Relaxed structures from a DFT study of these cases:
- (1,3-cyclohexadiene)(p-cymene)ruthenium adsorbed on Cu2O(100) with 5.6 bridging OH per nm² (a model of copper's native oxide)
- the reaction O-H* + Ru(cymene)(chd) → O-Ru(cymene)(chd·H)* (Ru(cymene)(chd) = (1,3-cyclohexadiene)(p-cymene)ruthenium) on Cu2O(100) with 5.6 bridging OH per nm² (a model of copper's native oxide)
- the reaction Ru(cymene)(chd) → C16H21Ru* + H* (by C-H scission; Ru(cymene)(chd) = (1,3-cyclohexadiene)(p-cymene)ruthenium) on Cu2O(100) with 5.6 bridging OH per nm² (a model of copper's native oxide)
- the reaction O-H* + Ru(cymene)(chd) → O-Ru(chd)(cymene·H)* (Ru(cymene)(chd) = (1,3-cyclohexadiene)(p-cymene)ruthenium) on Cu2O(100) with 5.6 bridging OH per nm² (a model of copper's native oxide)
- the reaction Ru(cymene)(chd) → Ru(cymene)* + chd (with one of the surface's OH pulled off it and onto the Ru in the product's settled form; Ru(cymene)(chd) = (1,3-cyclohexadiene)(p-cymene)ruthenium) on Cu2O(100) with 5.6 bridging OH per nm² (a model of copper's native oxide)

They can include metastable forms and reference structures, such as a clean host or a free molecule. Learned potentials proposed many of the starting structures, and made any amorphous part.

A slab (C16Cu64H38O40Ru), relaxed in r2SCAN+rVV10 with the first 56 atoms held:
159
Lattice="11.9648 0 0 0 11.9648 0 0 0 32.5" pbc="T T F"
H 2.984 0.804 6.008
H 8.967 0.816 6.012
H 5.975 3.802 6.002
H 11.955 3.81 6.005
H 2.991 6.791 6.003
H 8.97 6.787 6
H -0.001 9.783 6.015
H 5.982 9.79 6.003
O 5.976 2.989 6.521
O 11.957 2.994 6.521
O 2.989 5.976 6.522
O 8.971 5.975 6.521
O 5.98 8.975 6.521
O 11.962 8.967 6.53
O 2.984 11.954 6.526
O 8.966 11.963 6.525
Cu 1.565 0.014 7.71
Cu 4.402 0.014 7.711
Cu 7.549 0.019 7.712
Cu 10.384 0.017 7.71
Cu 1.411 3.013 7.706
Cu 4.558 3.011 7.706
Cu 7.394 3.013 7.707
Cu 10.54 3.014 7.707
Cu 1.57 6.001 7.706
Cu 4.406 5.999 7.708
Cu 7.552 5.999 7.706
Cu 10.388 6.001 7.708
Cu 1.416 8.988 7.714
Cu 4.563 8.997 7.706
Cu 7.397 8.995 7.708
Cu 10.542 8.988 7.713
O 5.975 0.001 8.656
O 2.984 2.988 8.651
O 8.967 2.99 8.653
O 5.98 5.982 8.652
O 11.962 5.983 8.652
O 2.992 8.972 8.655
O 8.968 8.971 8.656
O 11.957 11.963 8.655
Cu 2.983 1.487 9.714
Cu 5.978 1.505 9.71
Cu 8.969 1.488 9.714
Cu 11.958 1.503 9.708
Cu 2.985 4.491 9.708
Cu 5.98 4.481 9.716
Cu 8.97 4.493 9.71
Cu 11.96 4.482 9.714
Cu 2.989 7.469 9.715
Cu 5.978 7.486 9.708
Cu 8.969 7.469 9.718
Cu 11.961 7.485 9.71
Cu 2.986 10.476 9.71
Cu 5.977 10.464 9.718
Cu 8.969 10.476 9.71
Cu 11.958 10.46 9.715
O 6.006 2.989 10.792
O 11.952 2.99 10.787
O 2.983 5.978 10.789
O 8.978 5.978 10.793
O 0 8.97 10.796
O 5.983 8.97 10.788
O 2.956 11.963 10.787
O 8.979 11.961 10.792
Cu 1.486 3.01 11.85
Cu 7.484 8.972 11.842
Cu 4.452 0.033 11.851
Cu 7.486 0.019 11.864
Cu 4.51 3.004 11.857
Cu 7.495 2.967 11.872
Cu 10.476 2.968 11.88
Cu 4.478 5.932 11.859
Cu 7.492 5.932 11.873
Cu 1.5 5.991 11.874
Cu 10.473 5.989 11.865
Cu 1.497 8.965 11.868
Cu 4.486 8.967 11.851
Cu 10.474 8.975 11.874
Cu 10.462 11.946 11.879
Cu 1.474 11.957 11.873
O 5.963 0.074 12.894
O 2.998 3.041 12.897
O 5.981 5.859 12.918
O 0.003 5.998 12.939
O 3.001 8.971 12.929
O 8.965 8.981 12.924
O 8.985 2.941 12.953
O 11.954 11.948 12.955
Cu 5.981 7.453 13.813
Cu 5.987 10.461 13.814
Cu 2.97 10.589 13.816
Cu 9.03 1.375 13.913
Cu 2.956 1.481 13.852
Cu 0.02 1.57 13.88
Cu 6.059 1.58 13.926
Cu 6.068 4.324 13.918
Cu 0.02 4.418 13.875
Cu 9.055 4.528 13.872
Cu 2.997 4.582 13.888
Cu 3.029 7.385 13.869
Cu 9.032 7.399 13.853
Cu 0.055 7.562 13.902
Cu 0.058 10.378 13.908
Cu 9.013 10.543 13.89
O 6.142 8.957 14.831
O 2.859 0.051 15.002
O 9.075 5.968 15.029
O 0.002 2.997 15.059
O 2.976 5.986 15.084
O 0.062 8.967 15.104
O 9.054 11.932 15.118
O 6.105 2.95 15.158
H 9.905 5.988 15.521
H 3.608 0.041 15.611
H 0.82 2.997 15.571
H 6.958 2.951 15.612
H 3.784 5.972 15.613
H 0.886 8.965 15.61
H 9.913 11.923 15.56
H 5.775 8.962 15.733
H 3.494 8.928 15.911
H 7.251 7.156 16.314
H 5.734 5.549 16.404
H 8.077 9.486 16.42
H 5.03 10.787 16.555
H 2.517 10.118 16.756
C 3.334 9.394 16.894
H 8.082 4.762 17.057
C 7.38 7.622 17.281
C 7.888 8.952 17.345
C 4.599 10.128 17.314
H 5.055 4.285 17.416
C 5.403 5.319 17.424
H 2.928 7.344 17.476
H 4.577 5.982 17.686
H 8.432 11.533 17.709
C 2.961 8.335 17.935
H 7.369 3.508 18.097
C 7.709 4.547 18.063
H 1.951 8.516 18.328
C 6.556 5.497 18.408
C 7.066 6.918 18.462
Ru 5.97 8.892 18.48
C 8.125 9.598 18.577
C 8.688 10.985 18.618
C 4.716 10.588 18.669
H 9.779 10.951 18.69
H 8.541 4.656 18.761
H 5.127 11.552 18.949
C 3.959 8.351 19.078
H 6.188 5.249 19.41
H 8.315 11.538 19.481
C 4.353 9.61 19.641
C 7.256 7.58 19.706
H 3.86 7.526 19.782
C 7.762 8.905 19.761
H 6.968 7.077 20.622
H 7.872 9.395 20.722
H 4.484 9.788 20.703

A slab (C16Cu64H38O40Ru), relaxed in r2SCAN+rVV10 with the first 56 atoms held:
159
Lattice="11.9648 0 0 0 11.9648 0 0 0 32.5" pbc="T T F"
H 2.984 0.804 6.008
H 8.967 0.816 6.012
H 5.975 3.802 6.002
H 11.955 3.81 6.005
H 2.991 6.791 6.003
H 8.97 6.787 6
H -0.001 9.783 6.015
H 5.982 9.79 6.003
O 5.976 2.989 6.521
O 11.957 2.994 6.521
O 2.989 5.976 6.522
O 8.971 5.975 6.521
O 5.98 8.975 6.521
O 11.962 8.967 6.53
O 2.984 11.954 6.526
O 8.966 11.963 6.525
Cu 1.565 0.014 7.71
Cu 4.402 0.014 7.711
Cu 7.549 0.019 7.712
Cu 10.384 0.017 7.71
Cu 1.411 3.013 7.706
Cu 4.558 3.011 7.706
Cu 7.394 3.013 7.707
Cu 10.54 3.014 7.707
Cu 1.57 6.001 7.706
Cu 4.406 5.999 7.708
Cu 7.552 5.999 7.706
Cu 10.388 6.001 7.708
Cu 1.416 8.988 7.714
Cu 4.563 8.997 7.706
Cu 7.397 8.995 7.708
Cu 10.542 8.988 7.713
O 5.975 0.001 8.656
O 2.984 2.988 8.651
O 8.967 2.99 8.653
O 5.98 5.982 8.652
O 11.962 5.983 8.652
O 2.992 8.972 8.655
O 8.968 8.971 8.656
O 11.957 11.963 8.655
Cu 2.983 1.487 9.714
Cu 5.978 1.505 9.71
Cu 8.969 1.488 9.714
Cu 11.958 1.503 9.708
Cu 2.985 4.491 9.708
Cu 5.98 4.481 9.716
Cu 8.97 4.493 9.71
Cu 11.96 4.482 9.714
Cu 2.989 7.469 9.715
Cu 5.978 7.486 9.708
Cu 8.969 7.469 9.718
Cu 11.961 7.485 9.71
Cu 2.986 10.476 9.71
Cu 5.977 10.464 9.718
Cu 8.969 10.476 9.71
Cu 11.958 10.46 9.715
O 5.949 2.99 10.796
O 11.96 2.987 10.79
O 3.039 5.978 10.786
O 8.961 5.978 10.792
O 5.971 8.971 10.79
O 11.92 8.97 10.786
O 3.007 11.964 10.788
O 8.993 11.962 10.793
Cu 1.543 5.944 11.845
Cu 10.474 5.924 11.834
Cu 10.417 8.961 11.847
Cu 1.529 0.008 11.874
Cu 4.503 0 11.858
Cu 10.489 0.004 11.87
Cu 1.476 2.998 11.883
Cu 4.47 3.006 11.894
Cu 7.448 2.983 11.863
Cu 10.461 2.974 11.86
Cu 4.525 5.98 11.867
Cu 7.485 5.972 11.886
Cu 1.451 8.973 11.852
Cu 4.475 8.985 11.859
Cu 7.454 8.961 11.875
Cu 7.504 11.958 11.871
O 0.033 0.007 12.933
O 8.956 2.97 12.919
O 0.028 5.876 12.871
O 2.957 9.012 12.899
O 8.945 8.958 12.949
O 5.999 11.956 12.927
O 2.966 3.03 12.962
O 5.999 5.975 12.963
Cu 11.813 7.512 13.699
Cu 11.89 4.311 13.843
Cu 3.145 7.436 13.817
Cu 11.884 10.387 13.844
Cu 3.072 10.59 13.83
Cu 8.992 1.401 13.876
Cu 3.055 1.457 13.895
Cu 11.931 1.548 13.921
Cu 6.03 1.559 13.882
Cu 6.024 4.396 13.902
Cu 9.003 4.533 13.888
Cu 3.109 4.586 13.925
Cu 8.996 7.373 13.888
Cu 6.026 7.558 13.898
Cu 6.031 10.389 13.885
Cu 8.994 10.54 13.886
O 11.657 8.907 14.906
O 3.381 6.046 15.007
O 3.091 0.02 15.054
O 6.024 2.966 15.078
O 11.787 2.953 15.105
O 8.988 5.95 15.072
O 6.037 8.982 15.087
O 9.004 11.958 15.08
H 3.927 0.014 15.538
H 9.846 0.002 15.553
H 6.847 2.967 15.583
H 9.791 5.961 15.611
H 0.443 6.098 15.573
H 0.37 8.766 15.587
H 6.874 8.983 15.569
H 0.582 2.994 15.7
H 2.783 6.176 15.76
H 1.897 9.912 16.052
H 3.847 8.382 16.222
C 0.343 6.095 16.659
H 10.792 7.615 16.81
H 1.27 0.188 16.958
C 2.113 9.426 17.001
H 11.582 10.309 16.975
H 2.05 4.756 17.081
C 3.227 8.564 17.095
C 11.363 6.891 17.389
C 1.238 5.355 17.488
H 4.99 6.601 17.486
H 11.681 0.748 17.6
C 0.564 0.082 17.785
Ru 1.439 7.442 17.899
C 0.082 10.597 17.926
C 1.275 9.681 18.115
H 9.84 5.596 18.191
C 3.59 7.982 18.336
C 4.793 7.097 18.438
C 10.621 6.274 18.561
H 1.058 0.414 18.702
H 5.68 7.684 18.697
H 10.108 11.048 18.751
C 1.031 5.571 18.888
C 10.992 10.466 19.016
H 10.099 7.061 19.111
H 10.69 9.425 19.149
H 4.662 6.336 19.209
C 1.617 9.09 19.36
H 1.813 5.195 19.545
C 11.601 5.532 19.476
C 2.762 8.252 19.453
H 11.289 4.489 19.627
H 11.357 10.846 19.974
H 0.999 9.247 20.233
H 2.98 7.764 20.396
H 11.623 5.991 20.468

A slab (C16Cu64H38O40Ru), relaxed in r2SCAN+rVV10 with the first 56 atoms held:
159
Lattice="11.9648 0 0 0 11.9648 0 0 0 32.5" pbc="T T F"
H 2.984 0.804 6.008
H 8.967 0.816 6.012
H 5.975 3.802 6.002
H 11.955 3.81 6.005
H 2.991 6.791 6.003
H 8.97 6.787 6
H -0.001 9.783 6.015
H 5.982 9.79 6.003
O 5.976 2.989 6.521
O 11.957 2.994 6.521
O 2.989 5.976 6.522
O 8.971 5.975 6.521
O 5.98 8.975 6.521
O 11.962 8.967 6.53
O 2.984 11.954 6.526
O 8.966 11.963 6.525
Cu 1.565 0.014 7.71
Cu 4.402 0.014 7.711
Cu 7.549 0.019 7.712
Cu 10.384 0.017 7.71
Cu 1.411 3.013 7.706
Cu 4.558 3.011 7.706
Cu 7.394 3.013 7.707
Cu 10.54 3.014 7.707
Cu 1.57 6.001 7.706
Cu 4.406 5.999 7.708
Cu 7.552 5.999 7.706
Cu 10.388 6.001 7.708
Cu 1.416 8.988 7.714
Cu 4.563 8.997 7.706
Cu 7.397 8.995 7.708
Cu 10.542 8.988 7.713
O 5.975 0.001 8.656
O 2.984 2.988 8.651
O 8.967 2.99 8.653
O 5.98 5.982 8.652
O 11.962 5.983 8.652
O 2.992 8.972 8.655
O 8.968 8.971 8.656
O 11.957 11.963 8.655
Cu 2.983 1.487 9.714
Cu 5.978 1.505 9.71
Cu 8.969 1.488 9.714
Cu 11.958 1.503 9.708
Cu 2.985 4.491 9.708
Cu 5.98 4.481 9.716
Cu 8.97 4.493 9.71
Cu 11.96 4.482 9.714
Cu 2.989 7.469 9.715
Cu 5.978 7.486 9.708
Cu 8.969 7.469 9.718
Cu 11.961 7.485 9.71
Cu 2.986 10.476 9.71
Cu 5.977 10.464 9.718
Cu 8.969 10.476 9.71
Cu 11.958 10.46 9.715
O 5.929 2.99 10.793
O 11.944 2.989 10.787
O 3.001 5.976 10.787
O 8.97 5.979 10.792
O 0.006 8.969 10.791
O 5.993 8.971 10.791
O 3.005 11.963 10.789
O 8.983 11.962 10.793
Cu 7.431 2.986 11.849
Cu 10.421 2.982 11.814
Cu 4.5 0.009 11.86
Cu 7.493 0.011 11.872
Cu 1.452 2.984 11.879
Cu 4.444 2.991 11.881
Cu 1.519 5.981 11.87
Cu 4.49 5.969 11.865
Cu 7.476 5.976 11.864
Cu 10.464 6.003 11.866
Cu 1.503 8.955 11.858
Cu 4.504 8.958 11.867
Cu 7.487 8.991 11.864
Cu 10.489 8.983 11.877
Cu 1.526 11.929 11.874
Cu 10.478 11.915 11.867
O 5.993 0.022 12.935
O 2.941 2.992 12.948
O 8.938 2.987 12.895
O 0.013 6.013 12.917
O 5.983 5.972 12.938
O 3 8.942 12.923
O 8.988 9.017 12.932
O 0.025 11.864 12.925
Cu 11.773 1.473 13.828
Cu 11.765 4.452 13.843
Cu 8.909 4.585 13.822
Cu 3.081 1.411 13.866
Cu 8.928 1.419 13.866
Cu 6.018 1.59 13.898
Cu 6.016 4.405 13.899
Cu 3.057 4.567 13.882
Cu 3.062 7.378 13.884
Cu 8.92 7.445 13.869
Cu 0.071 7.539 13.92
Cu 5.996 7.557 13.869
Cu 0.081 10.314 13.904
Cu 5.999 10.403 13.868
Cu 3.096 10.516 13.861
Cu 8.933 10.574 13.9
O 11.453 2.956 14.838
O 8.783 6.01 15.011
O 3.137 11.943 15.033
O 8.848 0.022 15.086
O 6.001 2.998 15.102
O 3.1 5.973 15.087
O 0.095 8.927 15.13
O 5.961 8.98 15.052
H 3.959 5.971 15.531
H 3.974 11.955 15.515
H 9.637 0.03 15.644
H 6.819 3 15.616
H 9.519 5.986 15.635
H 0.935 8.93 15.607
H 6.772 8.979 15.575
H 11.631 2.959 15.797
H 9.293 3.178 16.075
H 1.075 1.139 16.154
H 1.941 3.468 16.19
H 11.6 11.449 16.354
H 10.944 4.907 16.731
H 2.026 10.68 16.906
C 1.297 1.606 17.106
C 1.824 2.929 17.128
C 9.238 3.535 17.111
H 8.427 4.276 17.14
H 10.96 10.234 17.445
C 11.324 11.261 17.399
H 8.926 1.428 17.52
C 10.552 4.209 17.475
H 2.409 5.519 17.471
H 10.524 11.946 17.684
C 1.692 10.479 17.928
H 1.342 9.445 17.992
C 8.957 2.373 18.069
C 1.095 0.899 18.312
C 2.187 3.569 18.332
H 3.856 4.904 18.269
C 2.764 4.951 18.331
C 0.567 11.447 18.313
Ru 0.028 2.879 18.442
H 7.968 2.48 18.536
H 2.556 10.587 18.587
C 10.781 4.567 18.845
C 10.025 2.312 19.143
H 2.506 5.486 19.245
H 11.228 5.502 19.166
H 0.252 11.224 19.338
C 1.423 1.547 19.531
C 1.936 2.87 19.542
H 9.971 1.438 19.791
C 10.473 3.524 19.766
H 1.227 1.04 20.469
H 2.148 3.353 20.489
H 10.682 3.62 20.826

A slab (C16Cu64H38O40Ru), relaxed in r2SCAN+rVV10 with the first 56 atoms held:
159
Lattice="11.9648 0 0 0 11.9648 0 0 0 32.5" pbc="T T F"
H 2.984 0.804 6.008
H 8.967 0.816 6.012
H 5.975 3.802 6.002
H 11.955 3.81 6.005
H 2.991 6.791 6.003
H 8.97 6.787 6
H -0.001 9.783 6.015
H 5.982 9.79 6.003
O 5.976 2.989 6.521
O 11.957 2.994 6.521
O 2.989 5.976 6.522
O 8.971 5.975 6.521
O 5.98 8.975 6.521
O 11.962 8.967 6.53
O 2.984 11.954 6.526
O 8.966 11.963 6.525
Cu 1.565 0.014 7.71
Cu 4.402 0.014 7.711
Cu 7.549 0.019 7.712
Cu 10.384 0.017 7.71
Cu 1.411 3.013 7.706
Cu 4.558 3.011 7.706
Cu 7.394 3.013 7.707
Cu 10.54 3.014 7.707
Cu 1.57 6.001 7.706
Cu 4.406 5.999 7.708
Cu 7.552 5.999 7.706
Cu 10.388 6.001 7.708
Cu 1.416 8.988 7.714
Cu 4.563 8.997 7.706
Cu 7.397 8.995 7.708
Cu 10.542 8.988 7.713
O 5.975 0.001 8.656
O 2.984 2.988 8.651
O 8.967 2.99 8.653
O 5.98 5.982 8.652
O 11.962 5.983 8.652
O 2.992 8.972 8.655
O 8.968 8.971 8.656
O 11.957 11.963 8.655
Cu 2.983 1.487 9.714
Cu 5.978 1.505 9.71
Cu 8.969 1.488 9.714
Cu 11.958 1.503 9.708
Cu 2.985 4.491 9.708
Cu 5.98 4.481 9.716
Cu 8.97 4.493 9.71
Cu 11.96 4.482 9.714
Cu 2.989 7.469 9.715
Cu 5.978 7.486 9.708
Cu 8.969 7.469 9.718
Cu 11.961 7.485 9.71
Cu 2.986 10.476 9.71
Cu 5.977 10.464 9.718
Cu 8.969 10.476 9.71
Cu 11.958 10.46 9.715
O 5.966 2.99 10.791
O 11.947 2.99 10.785
O 2.996 5.975 10.788
O 8.956 5.978 10.793
O 5.98 8.971 10.792
O 11.955 8.971 10.792
O 2.981 11.961 10.789
O 9.014 11.963 10.794
Cu 4.489 11.946 11.841
Cu 1.464 2.984 11.867
Cu 4.472 2.976 11.865
Cu 7.466 2.978 11.856
Cu 10.452 2.989 11.852
Cu 1.509 5.994 11.867
Cu 4.489 5.973 11.86
Cu 7.459 5.983 11.86
Cu 10.451 6.015 11.861
Cu 4.49 8.945 11.871
Cu 1.478 8.953 11.867
Cu 7.475 8.985 11.867
Cu 10.476 8.984 11.879
Cu 1.511 11.951 11.889
Cu 7.515 11.953 11.857
Cu 10.498 11.954 11.887
O 2.964 2.961 12.921
O 8.964 2.975 12.924
O 5.972 5.984 12.941
O 11.963 6.05 12.908
O 2.979 8.917 12.924
O 8.976 9.007 12.936
O 5.997 11.937 12.893
O 0.028 11.949 12.971
Cu 3.07 1.355 13.813
Cu 6.027 1.538 13.849
Cu 11.829 4.459 13.81
Cu 3.107 4.562 13.815
Cu 8.885 4.564 13.849
Cu 8.994 1.409 13.887
Cu 11.891 1.577 13.879
Cu 6.016 4.39 13.86
Cu 3.084 7.378 13.913
Cu 8.88 7.428 13.866
Cu 0.002 7.586 13.912
Cu 5.997 7.562 13.887
Cu 0.018 10.381 13.926
Cu 6.009 10.382 13.87
Cu 3.061 10.481 13.869
Cu 9 10.566 13.904
O 6.044 2.954 15.036
O 11.661 3.039 14.971
O 3.33 5.942 15.033
O 8.718 5.993 15.01
O 3.092 11.912 15.027
O 8.975 0.01 15.1
O 5.98 8.984 15.075
O 11.934 8.977 15.13
H 6.887 2.955 15.507
H 3.924 11.926 15.518
H 9.795 0.021 15.61
H 6.798 8.98 15.589
H 0.306 3.143 15.72
H 9.437 5.984 15.655
H 0.778 8.97 15.657
H 2.692 5.853 15.752
H 3.588 3.407 15.881
H 0.756 5.534 15.999
H 1.77 1.742 16.137
H 0.052 0.404 16.446
H 10.544 4.589 16.576
C 3.288 3.093 16.876
H 4.998 5.144 16.878
C 2.238 2.149 17.026
C 0.524 5.359 17.054
H 10.543 6.238 17.239
H 11.159 1.669 17.343
C 10.999 5.239 17.33
C 11.619 0.683 17.43
H 1.916 11.068 17.534
H 10.847 11.919 17.691
H 6.048 4.078 17.812
C 5.09 4.606 17.822
H 2.117 6.769 17.771
C 3.965 3.633 17.996
C 1.337 6.052 18.014
Ru 1.747 3.983 18.227
C 1.804 1.732 18.298
C 0.756 0.661 18.486
C 1.443 11.254 18.503
H 5.115 5.326 18.641
H 10.336 3.671 18.675
C 10.762 4.677 18.734
H 0.716 10.462 18.691
C 3.546 3.205 19.281
H 10.033 5.289 19.283
H 2.215 11.204 19.273
C 2.469 2.301 19.427
C 1.083 5.652 19.359
H 0.294 0.834 19.465
C 0.106 4.611 19.489
H 4.017 3.623 20.164
H 1.681 6.023 20.184
H 2.123 2.042 20.422
H 0.042 4.144 20.47

A slab (C16Cu64H38O40Ru), relaxed in r2SCAN+rVV10 with the first 56 atoms held:
159
Lattice="11.9648 0 0 0 11.9648 0 0 0 32.5" pbc="T T F"
H 2.984 0.804 6.008
H 8.967 0.816 6.012
H 5.975 3.802 6.002
H 11.955 3.81 6.005
H 2.991 6.791 6.003
H 8.97 6.787 6
H -0.001 9.783 6.015
H 5.982 9.79 6.003
O 5.976 2.989 6.521
O 11.957 2.994 6.521
O 2.989 5.976 6.522
O 8.971 5.975 6.521
O 5.98 8.975 6.521
O 11.962 8.967 6.53
O 2.984 11.954 6.526
O 8.966 11.963 6.525
Cu 1.565 0.014 7.71
Cu 4.402 0.014 7.711
Cu 7.549 0.019 7.712
Cu 10.384 0.017 7.71
Cu 1.411 3.013 7.706
Cu 4.558 3.011 7.706
Cu 7.394 3.013 7.707
Cu 10.54 3.014 7.707
Cu 1.57 6.001 7.706
Cu 4.406 5.999 7.708
Cu 7.552 5.999 7.706
Cu 10.388 6.001 7.708
Cu 1.416 8.988 7.714
Cu 4.563 8.997 7.706
Cu 7.397 8.995 7.708
Cu 10.542 8.988 7.713
O 5.975 0.001 8.656
O 2.984 2.988 8.651
O 8.967 2.99 8.653
O 5.98 5.982 8.652
O 11.962 5.983 8.652
O 2.992 8.972 8.655
O 8.968 8.971 8.656
O 11.957 11.963 8.655
Cu 2.983 1.487 9.714
Cu 5.978 1.505 9.71
Cu 8.969 1.488 9.714
Cu 11.958 1.503 9.708
Cu 2.985 4.491 9.708
Cu 5.98 4.481 9.716
Cu 8.97 4.493 9.71
Cu 11.96 4.482 9.714
Cu 2.989 7.469 9.715
Cu 5.978 7.486 9.708
Cu 8.969 7.469 9.718
Cu 11.961 7.485 9.71
Cu 2.986 10.476 9.71
Cu 5.977 10.464 9.718
Cu 8.969 10.476 9.71
Cu 11.958 10.46 9.715
O 5.948 2.99 10.794
O 11.962 2.99 10.787
O 2.982 5.976 10.788
O 8.966 5.978 10.793
O 6.007 8.971 10.79
O 11.93 8.971 10.79
O 2.984 11.962 10.788
O 9.004 11.963 10.794
Cu 7.454 2.984 11.849
Cu 10.459 2.992 11.843
Cu 4.502 8.949 11.843
Cu 1.463 8.955 11.848
Cu 4.492 11.952 11.841
Cu 1.471 2.994 11.885
Cu 4.459 2.993 11.877
Cu 1.498 5.993 11.872
Cu 4.476 5.973 11.859
Cu 7.469 5.978 11.86
Cu 10.456 6.006 11.871
Cu 7.49 8.978 11.879
Cu 10.463 8.977 11.893
Cu 1.509 11.949 11.883
Cu 10.488 11.95 11.886
Cu 7.505 11.958 11.858
O 8.961 2.991 12.903
O 5.972 5.98 12.928
O 11.962 6.036 12.927
O 2.982 8.922 12.874
O 5.994 11.944 12.903
O 2.963 2.996 12.954
O 8.976 8.989 12.968
O 0.023 11.932 12.96
Cu 3.077 1.373 13.813
Cu 11.834 4.451 13.836
Cu 3.072 10.474 13.836
Cu 8.945 1.427 13.868
Cu 5.991 1.555 13.851
Cu 11.874 1.556 13.871
Cu 5.987 4.397 13.863
Cu 3.043 4.587 13.874
Cu 8.881 4.561 13.857
Cu 3.039 7.388 13.872
Cu 8.883 7.408 13.894
Cu 5.988 7.555 13.875
Cu 11.945 7.575 13.924
Cu 0.002 10.372 13.927
Cu 5.994 10.376 13.863
Cu 8.948 10.566 13.906
O 5.979 2.97 15.046
O 11.637 3.012 14.964
O 8.715 5.973 15.04
O 3.101 11.902 14.991
O 8.866 0.028 15.076
O 3.072 5.995 15.079
O 5.959 8.972 15.068
O 11.893 8.972 15.131
H 6.809 2.969 15.54
H 3.916 6.011 15.549
H 3.917 11.913 15.508
H 9.655 0.043 15.633
H 6.777 8.971 15.582
H 0.251 3.094 15.741
H 9.438 5.955 15.68
H 0.72 8.957 15.684
H 3.441 3.178 15.997
H 1.583 1.537 16.131
H 0.911 5.387 16.177
H 11.716 0.326 16.357
H 10.572 4.545 16.53
C 2.05 1.878 17.047
C 3.131 2.798 16.966
H 5.013 4.661 17.062
C 0.553 5.172 17.184
H 1.627 10.849 17.232
C 11.008 5.126 17.348
H 10.615 6.154 17.278
C 11.356 0.517 17.376
H 10.943 1.527 17.406
H 10.56 11.762 17.587
C 4.977 4.174 18.037
C 3.812 3.238 18.127
H 2.175 6.403 18.089
H 5.917 3.628 18.158
C 1.327 5.744 18.246
C 1.166 10.921 18.222
C 1.595 1.394 18.287
Ru 1.606 3.648 18.344
H 0.418 10.13 18.316
C 0.52 0.339 18.387
H 10.132 3.544 18.55
C 10.633 4.505 18.698
H 4.933 4.937 18.816
H 1.943 10.751 18.969
H 9.919 5.142 19.239
H 0.092 0.409 19.393
C 3.356 2.756 19.381
C 2.253 1.873 19.46
C 11.879 4.29 19.531
C 0.957 5.275 19.54
H 3.829 3.106 20.292
H 1.888 1.562 20.432
H 1.515 5.552 20.428
H 11.713 3.767 20.472

A slab (Cu64H16O40), relaxed in r2SCAN+rVV10 with the first 56 atoms held:
120
Lattice="11.9648 0 0 0 11.9648 0 0 0 32.5" pbc="T T F"
H 2.984 0.804 6.008
H 8.967 0.816 6.012
H 5.975 3.802 6.002
H 11.955 3.81 6.005
H 2.991 6.791 6.003
H 8.97 6.787 6
H -0.001 9.783 6.015
H 5.982 9.79 6.003
O 5.976 2.989 6.521
O 11.957 2.994 6.521
O 2.989 5.976 6.522
O 8.971 5.975 6.521
O 5.98 8.975 6.521
O 11.962 8.967 6.53
O 2.984 11.954 6.526
O 8.966 11.963 6.525
Cu 1.565 0.014 7.71
Cu 4.402 0.014 7.711
Cu 7.549 0.019 7.712
Cu 10.384 0.017 7.71
Cu 1.411 3.013 7.706
Cu 4.558 3.011 7.706
Cu 7.394 3.013 7.707
Cu 10.54 3.014 7.707
Cu 1.57 6.001 7.706
Cu 4.406 5.999 7.708
Cu 7.552 5.999 7.706
Cu 10.388 6.001 7.708
Cu 1.416 8.988 7.714
Cu 4.563 8.997 7.706
Cu 7.397 8.995 7.708
Cu 10.542 8.988 7.713
O 5.975 0.001 8.656
O 2.984 2.988 8.651
O 8.967 2.99 8.653
O 5.98 5.982 8.652
O 11.962 5.983 8.652
O 2.992 8.972 8.655
O 8.968 8.971 8.656
O 11.957 11.963 8.655
Cu 2.983 1.487 9.714
Cu 5.978 1.505 9.71
Cu 8.969 1.488 9.714
Cu 11.958 1.503 9.708
Cu 2.985 4.491 9.708
Cu 5.98 4.481 9.716
Cu 8.97 4.493 9.71
Cu 11.96 4.482 9.714
Cu 2.989 7.469 9.715
Cu 5.978 7.486 9.708
Cu 8.969 7.469 9.718
Cu 11.961 7.485 9.71
Cu 2.986 10.476 9.71
Cu 5.977 10.464 9.718
Cu 8.969 10.476 9.71
Cu 11.958 10.46 9.715
O 5.984 2.99 10.79
O 11.963 2.99 10.789
O 2.984 5.977 10.79
O 8.96 5.978 10.793
O 5.984 8.97 10.789
O 11.962 8.97 10.793
O 2.986 11.962 10.791
O 8.973 11.962 10.789
Cu 1.495 2.979 11.857
Cu 4.495 2.987 11.867
Cu 7.475 2.989 11.866
Cu 10.476 2.988 11.869
Cu 1.486 5.977 11.857
Cu 4.469 5.975 11.875
Cu 7.469 5.976 11.871
Cu 10.45 5.976 11.869
Cu 1.496 8.974 11.86
Cu 4.496 8.967 11.866
Cu 7.475 8.965 11.866
Cu 10.475 8.966 11.872
Cu 1.499 11.958 11.87
Cu 4.481 11.959 11.861
Cu 7.485 11.959 11.865
Cu 10.464 11.959 11.862
O 2.994 2.977 12.923
O 8.976 2.988 12.929
O 5.969 5.975 12.934
O 11.953 5.977 12.928
O 2.995 8.976 12.924
O 8.974 8.964 12.931
O 5.984 11.958 12.921
O 11.961 11.957 12.928
Cu 3.01 1.407 13.875
Cu 8.988 1.414 13.874
Cu 0.011 1.57 13.867
Cu 5.991 1.561 13.873
Cu 0.03 4.405 13.88
Cu 5.978 4.404 13.88
Cu 2.954 4.553 13.866
Cu 8.989 4.559 13.877
Cu 2.957 7.399 13.866
Cu 8.988 7.393 13.878
Cu 0.03 7.548 13.882
Cu 5.976 7.547 13.879
Cu 0.01 10.381 13.869
Cu 5.99 10.39 13.874
Cu 3.011 10.545 13.875
Cu 8.987 10.539 13.875
O 2.964 5.976 15.044
O 0.009 2.983 15.063
O 5.928 2.979 15.052
O 8.962 5.976 15.062
O 0.006 8.969 15.066
O 5.924 8.972 15.052
O 2.97 11.959 15.066
O 8.957 11.959 15.057
H 0.832 2.954 15.567
H 6.712 2.988 15.614
H 2.143 5.977 15.553
H 9.768 5.975 15.594
H 0.829 8.998 15.571
H 6.708 8.962 15.615
H 3.775 11.959 15.598
H 9.763 11.959 15.588
